Relaxed structures from a DFT study of these cases:
- pseudomorphic Hf on Nb(100)
- Hf (P63/mmc)

They can include metastable forms and reference structures, such as a clean host or a free molecule. Learned potentials proposed many of the starting structures, and made any amorphous part.

Whole layers (HfNb10), relaxed in r2SCAN+rVV10 with the first 2 atoms held:
11
Lattice="3.2937 0 0 0 3.2937 0 0 0 36.8" pbc="T T F"
Nb 0 0 2
Nb 1.647 1.647 3.647
Nb 0 0 5.245
Nb 1.648 1.648 6.95
Nb 0.001 0.001 8.574
Nb 1.648 1.648 10.225
Nb 0.002 0.002 11.879
Nb 1.649 1.649 13.518
Nb 0.003 0.003 15.195
Nb 1.65 1.65 16.803
Hf 0.003 0.003 18.478

Whole layers (HfNb10), relaxed in PBEsol with the first 2 atoms held:
11
Lattice="3.2714 0 0 0 3.2714 0 0 0 36.5509" pbc="T T F"
Nb 0 0 1.986
Nb 1.636 1.636 3.622
Nb 0 0 5.208
Nb 1.636 1.636 6.901
Nb 0 0 8.512
Nb 1.636 1.636 10.154
Nb 0.001 0.001 11.795
Nb 1.637 1.637 13.42
Nb 0.001 0.001 15.09
Nb 1.637 1.637 16.686
Hf 0.001 0.001 18.346

Whole layers (HfNb10), relaxed in rev-vdW-DF2 with the first 2 atoms held:
11
Lattice="3.2925 0 0 0 3.2925 0 0 0 36.7867" pbc="T T F"
Nb 0 0 1.999
Nb 1.646 1.646 3.646
Nb 0 0 5.245
Nb 1.647 1.647 6.947
Nb 0.001 0.001 8.569
Nb 1.647 1.647 10.221
Nb 0.001 0.001 11.872
Nb 1.648 1.648 13.509
Nb 0.002 0.002 15.189
Nb 1.648 1.648 16.795
Hf 0.002 0.002 18.468

Whole layers (HfNb10), relaxed in RPBE with the first 2 atoms held:
11
Lattice="3.3291 0 0 0 3.3291 0 0 0 37.1956" pbc="T T F"
Nb 0 0 2.022
Nb 1.665 1.665 3.686
Nb 0 0 5.3
Nb 1.665 1.665 7.021
Nb 0 0 8.662
Nb 1.665 1.665 10.331
Nb 0.001 0.001 12.001
Nb 1.665 1.665 13.657
Nb 0.001 0.001 15.352
Nb 1.666 1.666 16.978
Hf 0.001 0.001 18.672

Whole layers (Hf2Nb10, net moment 0.4 μB), relaxed in r2SCAN+rVV10 with the first 2 atoms held:
12
Lattice="3.2937 0 0 0 3.2937 0 0 0 36.8" pbc="T T F"
Nb 0 0 2
Nb 1.647 1.647 3.647
Nb 3.293 3.293 5.247
Nb 1.646 1.646 6.947
Nb 3.293 3.293 8.573
Nb 1.645 1.645 10.229
Nb 3.291 3.291 11.867
Nb 1.641 1.641 13.525
Nb 3.284 3.284 15.186
Nb 1.633 1.633 16.741
Hf 3.279 3.279 18.615
Hf 1.632 1.632 20.518

Whole layers (Hf2Nb10, net moment 0.2 μB), relaxed in PBEsol with the first 2 atoms held:
12
Lattice="3.2714 0 0 0 3.2714 0 0 0 36.5509" pbc="T T F"
Nb 0 0 1.986
Nb 1.636 1.636 3.622
Nb 0 0 5.212
Nb 1.636 1.636 6.901
Nb 0.001 0.001 8.513
Nb 1.636 1.636 10.16
Nb 0 0 11.788
Nb 1.633 1.633 13.43
Nb 3.266 3.266 15.082
Nb 1.627 1.627 16.638
Hf 3.262 3.262 18.483
Hf 1.626 1.626 20.354

Whole layers (Hf2Nb10, net moment 0.1 μB), relaxed in rev-vdW-DF2 with the first 2 atoms held:
12
Lattice="3.2925 0 0 0 3.2925 0 0 0 36.7867" pbc="T T F"
Nb 0 0 1.999
Nb 1.646 1.646 3.646
Nb 0 0 5.249
Nb 1.647 1.647 6.946
Nb 0.001 0.001 8.569
Nb 1.646 1.646 10.228
Nb 3.291 3.291 11.865
Nb 1.643 1.643 13.518
Nb 3.286 3.286 15.181
Nb 1.636 1.636 16.745
Hf 3.282 3.282 18.605
Hf 1.636 1.636 20.488

Whole layers (Hf2Nb10, net moment 0.3 μB), relaxed in RPBE with the first 2 atoms held:
12
Lattice="3.3291 0 0 0 3.3291 0 0 0 37.1956" pbc="T T F"
Nb 0 0 2.022
Nb 1.665 1.665 3.686
Nb 0 0 5.304
Nb 1.665 1.665 7.019
Nb 0.001 0.001 8.662
Nb 1.665 1.665 10.336
Nb 0 0 11.991
Nb 1.663 1.663 13.665
Nb 3.324 3.324 15.345
Nb 1.657 1.657 16.914
Hf 3.321 3.321 18.832
Hf 1.657 1.657 20.764

Whole layers (Hf3Nb10, net moment 0.6 μB), relaxed in r2SCAN+rVV10 with the first 2 atoms held:
13
Lattice="3.2937 0 0 0 3.2937 0 0 0 36.8" pbc="T T F"
Nb 0 0 2
Nb 1.647 1.647 3.647
Nb 0 0 5.247
Nb 1.647 1.647 6.947
Nb 0.001 0.001 8.571
Nb 1.647 1.647 10.226
Nb 0 0 11.871
Nb 1.645 1.645 13.517
Nb 3.29 3.29 15.186
Nb 1.641 1.641 16.754
Hf 3.288 3.288 18.561
Hf 1.641 1.641 20.707
Hf 3.288 3.288 22.617

Whole layers (Hf3Nb10, net moment 0.3 μB), relaxed in PBEsol with the first 2 atoms held:
13
Lattice="3.2714 0 0 0 3.2714 0 0 0 36.5509" pbc="T T F"
Nb 0 0 1.986
Nb 1.636 1.636 3.622
Nb 0 0 5.213
Nb 1.636 1.636 6.903
Nb 0 0 8.513
Nb 1.635 1.635 10.161
Nb 3.271 3.271 11.794
Nb 1.634 1.634 13.426
Nb 3.269 3.269 15.092
Nb 1.633 1.633 16.65
Hf 3.269 3.269 18.441
Hf 1.633 1.633 20.552
Hf 3.269 3.269 22.428

Whole layers (Hf3Nb10, net moment 0.2 μB), relaxed in rev-vdW-DF2 with the first 2 atoms held:
13
Lattice="3.2925 0 0 0 3.2925 0 0 0 36.7867" pbc="T T F"
Nb 0 0 1.999
Nb 1.646 1.646 3.646
Nb 0 0 5.25
Nb 1.646 1.646 6.948
Nb 0 0 8.569
Nb 1.646 1.646 10.228
Nb 3.292 3.292 11.871
Nb 1.645 1.645 13.513
Nb 3.29 3.29 15.19
Nb 1.643 1.643 16.759
Hf 3.289 3.289 18.561
Hf 1.643 1.643 20.69
Hf 3.289 3.289 22.575

Whole layers (Hf3Nb10, net moment 0.4 μB), relaxed in RPBE with the first 2 atoms held:
13
Lattice="3.3291 0 0 0 3.3291 0 0 0 37.1956" pbc="T T F"
Nb 0 0 2.022
Nb 1.665 1.665 3.686
Nb 0 0 5.303
Nb 1.665 1.665 7.02
Nb 0 0 8.661
Nb 1.665 1.665 10.334
Nb 0 0 11.995
Nb 1.664 1.664 13.659
Nb 3.328 3.328 15.347
Nb 1.663 1.663 16.932
Hf 3.327 3.327 18.773
Hf 1.663 1.663 20.987
Hf 3.327 3.327 22.921

Whole layers (HfNb10), relaxed in r2SCAN+rVV10 with the first 2 atoms held:
11
Lattice="3.2937 0 0 0 3.2937 0 0 0 36.8" pbc="T T F"
Nb 0 0 2
Nb 1.647 1.647 3.647
Nb 0.001 0.001 5.242
Nb 1.645 1.645 6.949
Nb 3.288 3.288 8.582
Nb 1.641 1.641 10.214
Nb 3.291 3.291 11.891
Nb 1.652 1.652 13.528
Nb 0.015 0.015 15.139
Hf 1.662 1.662 16.95
Nb 0.015 0.015 18.679

Whole layers (HfNb10), relaxed in PBEsol with the first 2 atoms held:
11
Lattice="3.2714 0 0 0 3.2714 0 0 0 36.5509" pbc="T T F"
Nb 0 0 1.986
Nb 1.636 1.636 3.622
Nb 0 0 5.207
Nb 1.636 1.636 6.902
Nb 3.271 3.271 8.52
Nb 1.635 1.635 10.147
Nb 3.27 3.27 11.809
Nb 1.635 1.635 13.434
Nb 3.271 3.271 15.05
Hf 1.635 1.635 16.83
Nb 3.271 3.271 18.512

Whole layers (HfNb10), relaxed in rev-vdW-DF2 with the first 2 atoms held:
11
Lattice="3.2925 0 0 0 3.2925 0 0 0 36.7867" pbc="T T F"
Nb 0 0 1.999
Nb 1.646 1.646 3.646
Nb 0 0 5.243
Nb 1.646 1.646 6.947
Nb 0 0 8.577
Nb 1.647 1.647 10.214
Nb 0.004 0.004 11.885
Nb 1.655 1.655 13.522
Nb 0.015 0.015 15.146
Hf 1.662 1.662 16.943
Nb 0.016 0.016 18.643

Whole layers (HfNb10), relaxed in RPBE with the first 2 atoms held:
11
Lattice="3.3291 0 0 0 3.3291 0 0 0 37.1956" pbc="T T F"
Nb 0 0 2.022
Nb 1.665 1.665 3.686
Nb 0.001 0.001 5.298
Nb 1.666 1.666 7.021
Nb 0.001 0.001 8.67
Nb 1.665 1.665 10.321
Nb 0.002 0.002 12.015
Nb 1.669 1.669 13.67
Nb 0.008 0.008 15.296
Hf 1.673 1.673 17.144
Nb 0.008 0.008 18.888
